Relaxed structures from a DFT study of MoCp adsorbed on Mo(321)

They can include metastable forms and reference structures, such as a clean host or a free molecule. Learned potentials proposed many of the starting structures, and made any amorphous part.

A slab (C5H5Mo67), relaxed in rev-vdW-DF2 with the first 30 atoms held:
77
Lattice="9.9571 0 0 -1.9914 11.1768 0 0 0 25" pbc="T T F"
Mo 0 0 6
Mo 7.966 1.863 6
Mo 5.974 3.726 6
Mo 3.983 5.588 6
Mo 1.991 7.451 6
Mo 0 9.314 6
Mo 2.987 0.532 6.841
Mo 0.996 2.395 6.841
Mo 8.961 4.258 6.841
Mo 6.97 6.121 6.841
Mo 4.978 7.983 6.841
Mo 2.987 9.846 6.841
Mo 5.974 1.065 7.683
Mo 3.983 2.927 7.683
Mo 1.991 4.79 7.683
Mo 0 6.653 7.683
Mo 7.966 8.516 7.683
Mo 5.974 10.379 7.683
Mo 8.961 1.597 8.525
Mo 6.97 3.46 8.525
Mo 4.978 5.322 8.525
Mo 2.987 7.185 8.525
Mo 0.996 9.048 8.525
Mo -0.996 10.911 8.525
Mo 3.983 0.266 9.366
Mo 1.991 2.129 9.366
Mo 0 3.992 9.366
Mo 7.966 5.854 9.366
Mo 5.974 7.717 9.366
Mo 3.983 9.58 9.366
Mo 6.99 0.785 10.208
Mo 4.995 2.651 10.201
Mo 2.986 4.527 10.192
Mo 1.012 6.379 10.221
Mo -0.971 8.25 10.218
Mo 6.995 10.107 10.212
Mo 0.044 1.305 11.071
Mo 8.002 3.172 11.064
Mo 6.014 5.038 11.067
Mo 4.007 6.887 11.065
Mo 2.036 8.749 11.07
Mo 0.043 10.622 11.069
Mo 3.017 1.838 11.909
Mo 1.013 3.726 11.883
Mo -0.958 5.58 11.885
Mo 7.017 7.42 11.909
Mo 5.016 9.27 11.91
Mo 3.03 11.16 11.898
Mo 3.993 4.222 12.668
Mo 7.997 0.514 12.75
Mo 6.049 2.35 12.798
Mo 2.017 6.12 12.841
Mo 0.012 8.003 12.768
Mo 7.985 9.843 12.765
Mo 0.998 1.088 13.504
Mo 8.988 2.921 13.489
Mo 6.95 4.753 13.524
Mo 2.987 8.601 13.518
Mo 0.967 10.375 13.493
Mo 4.941 6.594 13.624
Mo -0.145 5.317 14.227
Mo 7.937 7.176 14.24
Mo 5.981 9.034 14.208
Mo 3.969 10.898 14.243
Mo 4.012 1.575 14.26
Mo 2.053 3.497 14.285
Mo 4.817 4.033 14.97
C 2.992 6.781 15.032
C 1.935 5.684 15.272
H 2.617 7.786 15.42
H 1.032 6.146 15.785
C 4.207 6.333 15.808
C 2.619 4.656 16.142
H 4.878 7.086 16.237
C 3.898 5.157 16.604
H 2.014 4.014 16.8
H 4.299 4.98 17.605

A slab (C5H5Mo67), relaxed in rev-vdW-DF2 with the first 30 atoms held:
77
Lattice="9.9571 0 0 -1.9914 11.1768 0 0 0 25" pbc="T T F"
Mo 0 0 6
Mo 7.966 1.863 6
Mo 5.974 3.726 6
Mo 3.983 5.588 6
Mo 1.991 7.451 6
Mo 0 9.314 6
Mo 2.987 0.532 6.841
Mo 0.996 2.395 6.841
Mo 8.961 4.258 6.841
Mo 6.97 6.121 6.841
Mo 4.978 7.983 6.841
Mo 2.987 9.846 6.841
Mo 5.974 1.065 7.683
Mo 3.983 2.927 7.683
Mo 1.991 4.79 7.683
Mo 0 6.653 7.683
Mo 7.966 8.516 7.683
Mo 5.974 10.379 7.683
Mo 8.961 1.597 8.525
Mo 6.97 3.46 8.525
Mo 4.978 5.322 8.525
Mo 2.987 7.185 8.525
Mo 0.996 9.048 8.525
Mo -0.996 10.911 8.525
Mo 3.983 0.266 9.366
Mo 1.991 2.129 9.366
Mo 0 3.992 9.366
Mo 7.966 5.854 9.366
Mo 5.974 7.717 9.366
Mo 3.983 9.58 9.366
Mo 6.991 0.786 10.197
Mo 4.994 2.662 10.201
Mo 2.973 4.532 10.189
Mo 1.012 6.375 10.228
Mo -0.969 8.251 10.225
Mo 6.999 10.109 10.211
Mo 0.049 1.311 11.067
Mo 8.01 3.172 11.06
Mo 5.999 5.045 11.057
Mo 4.012 6.888 11.078
Mo 2.036 8.75 11.065
Mo 0.046 10.626 11.065
Mo 3.01 1.84 11.892
Mo 1.014 3.722 11.911
Mo -0.964 5.576 11.884
Mo 7.005 7.416 11.905
Mo 5.023 9.277 11.907
Mo 3.036 11.17 11.886
Mo 7.998 0.517 12.746
Mo 3.971 4.227 12.7
Mo -0.01 8.011 12.749
Mo 6.048 2.345 12.766
Mo 7.988 9.834 12.768
Mo 1.981 6.153 12.882
Mo 1.005 1.099 13.514
Mo 8.967 2.9 13.494
Mo 6.963 4.757 13.503
Mo 3.033 8.632 13.494
Mo 0.974 10.394 13.487
Mo 4.935 6.591 13.657
Mo 4.016 1.555 14.244
Mo 7.897 7.168 14.225
Mo 5.972 9.018 14.214
Mo 2.035 3.466 14.335
Mo -0.076 5.282 14.272
Mo 3.989 10.922 14.253
Mo 4.875 3.982 14.93
C 2.953 6.905 15.043
C 1.563 6.403 15.302
H 3.052 7.965 15.459
C 3.919 5.948 15.705
H 0.888 7.185 15.685
C 1.629 5.076 15.956
C 3.084 4.744 16.08
H 4.546 6.372 16.503
H 0.992 4.856 16.823
H 3.358 4.201 17

A slab (C5H5Mo67), relaxed in rev-vdW-DF2 with the first 30 atoms held:
77
Lattice="9.9571 0 0 -1.9914 11.1768 0 0 0 25" pbc="T T F"
Mo 0 0 6
Mo 7.966 1.863 6
Mo 5.974 3.726 6
Mo 3.983 5.588 6
Mo 1.991 7.451 6
Mo 0 9.314 6
Mo 2.987 0.532 6.841
Mo 0.996 2.395 6.841
Mo 8.961 4.258 6.841
Mo 6.97 6.121 6.841
Mo 4.978 7.983 6.841
Mo 2.987 9.846 6.841
Mo 5.974 1.065 7.683
Mo 3.983 2.927 7.683
Mo 1.991 4.79 7.683
Mo 0 6.653 7.683
Mo 7.966 8.516 7.683
Mo 5.974 10.379 7.683
Mo 8.961 1.597 8.525
Mo 6.97 3.46 8.525
Mo 4.978 5.322 8.525
Mo 2.987 7.185 8.525
Mo 0.996 9.048 8.525
Mo -0.996 10.911 8.525
Mo 3.983 0.266 9.366
Mo 1.991 2.129 9.366
Mo 0 3.992 9.366
Mo 7.966 5.854 9.366
Mo 5.974 7.717 9.366
Mo 3.983 9.58 9.366
Mo 6.992 0.791 10.221
Mo 5.002 2.651 10.219
Mo 3.011 4.51 10.211
Mo 1.013 6.375 10.195
Mo -0.986 8.243 10.223
Mo 6.989 10.11 10.218
Mo 0.041 1.31 11.075
Mo 8.01 3.169 11.076
Mo 6.011 5.035 11.077
Mo 4.025 6.889 11.073
Mo 2.026 8.765 11.058
Mo 0.041 10.626 11.062
Mo 3.033 1.834 11.911
Mo 1.037 3.699 11.91
Mo -0.978 5.575 11.89
Mo 7.009 7.432 11.901
Mo 5.023 9.285 11.913
Mo 3.03 11.146 11.91
Mo 1.968 6.137 12.682
Mo 0.002 7.998 12.75
Mo 7.987 0.532 12.776
Mo 6.003 2.383 12.78
Mo 4.026 4.235 12.804
Mo 7.983 9.871 12.781
Mo 0.961 1.071 13.498
Mo 8.957 2.949 13.502
Mo 6.978 4.798 13.489
Mo 2.956 8.498 13.539
Mo 0.976 10.395 13.486
Mo 4.948 6.634 13.555
Mo 3.963 1.548 14.235
Mo 0.03 5.367 14.222
Mo 7.939 7.181 14.211
Mo 5.951 9.033 14.224
Mo 3.963 10.867 14.223
Mo 2.046 3.45 14.263
Mo 2.797 5.88 15.049
H 4.667 4.257 16.934
C 4.132 6.432 16.948
H 5.102 6.914 16.86
C 3.904 5.029 17.003
C 2.501 4.811 17.142
C 2.869 7.092 17.053
H 2.707 8.167 17.054
C 1.859 6.09 17.178
H 2.011 3.847 17.279
H 0.794 6.269 17.32

A slab (C5H5Mo67), relaxed in rev-vdW-DF2 with the first 30 atoms held:
77
Lattice="9.9571 0 0 -1.9914 11.1768 0 0 0 25" pbc="T T F"
Mo 0 0 6
Mo 7.966 1.863 6
Mo 5.974 3.726 6
Mo 3.983 5.588 6
Mo 1.991 7.451 6
Mo 0 9.314 6
Mo 2.987 0.532 6.841
Mo 0.996 2.395 6.841
Mo 8.961 4.258 6.841
Mo 6.97 6.121 6.841
Mo 4.978 7.983 6.841
Mo 2.987 9.846 6.841
Mo 5.974 1.065 7.683
Mo 3.983 2.927 7.683
Mo 1.991 4.79 7.683
Mo 0 6.653 7.683
Mo 7.966 8.516 7.683
Mo 5.974 10.379 7.683
Mo 8.961 1.597 8.525
Mo 6.97 3.46 8.525
Mo 4.978 5.322 8.525
Mo 2.987 7.185 8.525
Mo 0.996 9.048 8.525
Mo -0.996 10.911 8.525
Mo 3.983 0.266 9.366
Mo 1.991 2.129 9.366
Mo 0 3.992 9.366
Mo 7.966 5.854 9.366
Mo 5.974 7.717 9.366
Mo 3.983 9.58 9.366
Mo 6.977 0.798 10.167
Mo 4.987 2.656 10.227
Mo 3.004 4.52 10.215
Mo 1.011 6.382 10.22
Mo -0.977 8.252 10.219
Mo 6.994 10.108 10.203
Mo 8.002 3.164 11.045
Mo 0.057 1.317 11.079
Mo 6.018 5.03 11.066
Mo 4.012 6.892 11.065
Mo 2.021 8.765 11.069
Mo 0.027 10.641 11.085
Mo 3.041 1.856 11.919
Mo 1.022 3.721 11.889
Mo -0.983 5.569 11.881
Mo 7.014 7.443 11.899
Mo 5.008 9.285 11.887
Mo 3.012 11.164 11.875
Mo 7.968 0.53 12.656
Mo 5.986 2.387 12.775
Mo 4.011 4.275 12.783
Mo 2.006 6.111 12.757
Mo 0.019 7.962 12.769
Mo 7.998 9.839 12.836
Mo 6.957 4.842 13.463
Mo 4.939 6.683 13.486
Mo 2.949 8.531 13.498
Mo 1.011 10.386 13.492
Mo 1.016 1.067 13.61
Mo 9.001 2.946 13.606
Mo 4.046 1.556 14.229
Mo 7.943 7.152 14.242
Mo 2.048 3.483 14.273
Mo -0.081 5.307 14.292
Mo 5.933 9.003 14.277
Mo 4.026 10.873 14.254
Mo 8.698 0.261 14.91
C -0.171 2.101 15.803
C -0.541 3.563 15.874
C 1.286 2.018 16.105
C 0.728 4.286 16.213
H 1.759 1.092 16.434
H 8.491 3.804 16.407
H 9.15 1.482 16.53
C 1.769 3.312 16.478
H 0.736 5.255 16.734
H 2.691 3.513 17.024

A slab (C5H5Mo67), relaxed in rev-vdW-DF2 with the first 30 atoms held:
77
Lattice="9.9571 0 0 -1.9914 11.1768 0 0 0 25" pbc="T T F"
Mo 0 0 6
Mo 7.966 1.863 6
Mo 5.974 3.726 6
Mo 3.983 5.588 6
Mo 1.991 7.451 6
Mo 0 9.314 6
Mo 2.987 0.532 6.841
Mo 0.996 2.395 6.841
Mo 8.961 4.258 6.841
Mo 6.97 6.121 6.841
Mo 4.978 7.983 6.841
Mo 2.987 9.846 6.841
Mo 5.974 1.065 7.683
Mo 3.983 2.927 7.683
Mo 1.991 4.79 7.683
Mo 0 6.653 7.683
Mo 7.966 8.516 7.683
Mo 5.974 10.379 7.683
Mo 8.961 1.597 8.525
Mo 6.97 3.46 8.525
Mo 4.978 5.322 8.525
Mo 2.987 7.185 8.525
Mo 0.996 9.048 8.525
Mo -0.996 10.911 8.525
Mo 3.983 0.266 9.366
Mo 1.991 2.129 9.366
Mo 0 3.992 9.366
Mo 7.966 5.854 9.366
Mo 5.974 7.717 9.366
Mo 3.983 9.58 9.366
Mo 6.979 0.792 10.223
Mo 4.997 2.659 10.218
Mo 3.009 4.517 10.221
Mo 1.019 6.376 10.219
Mo -0.972 8.235 10.211
Mo 6.987 10.101 10.195
Mo 0.034 1.314 11.058
Mo 8.006 3.175 11.062
Mo 6.015 5.035 11.075
Mo 4.027 6.895 11.076
Mo 2.028 8.76 11.078
Mo 0.042 10.615 11.073
Mo 3.031 1.834 11.913
Mo 1.038 3.696 11.909
Mo -0.95 5.56 11.91
Mo 7.011 7.425 11.91
Mo 4.995 9.301 11.89
Mo 3.025 11.158 11.901
Mo 7.966 0.547 12.749
Mo 7.942 9.863 12.68
Mo 5.991 2.419 12.781
Mo 4.004 4.258 12.776
Mo 2.019 6.109 12.78
Mo 0.043 7.961 12.805
Mo 0.963 1.048 13.538
Mo 8.94 2.944 13.485
Mo 6.936 4.796 13.497
Mo 4.974 6.675 13.503
Mo 2.995 8.524 13.489
Mo 0.964 10.36 13.554
Mo 3.959 1.581 14.225
Mo 1.971 3.416 14.223
Mo -0.019 5.274 14.236
Mo 6.005 9.093 14.222
Mo 3.955 10.906 14.211
Mo 8.022 7.174 14.263
Mo -1.193 9.611 15.047
H 0.977 10.848 16.904
H 0.472 0.708 17.045
H 0.776 8.162 16.967
C -0.052 8.864 17.022
C 0.052 10.281 16.976
C -1.434 8.523 17.129
C -1.265 10.828 17.051
C 7.77 9.742 17.155
H 8.118 7.52 17.261
H 6.693 9.826 17.285
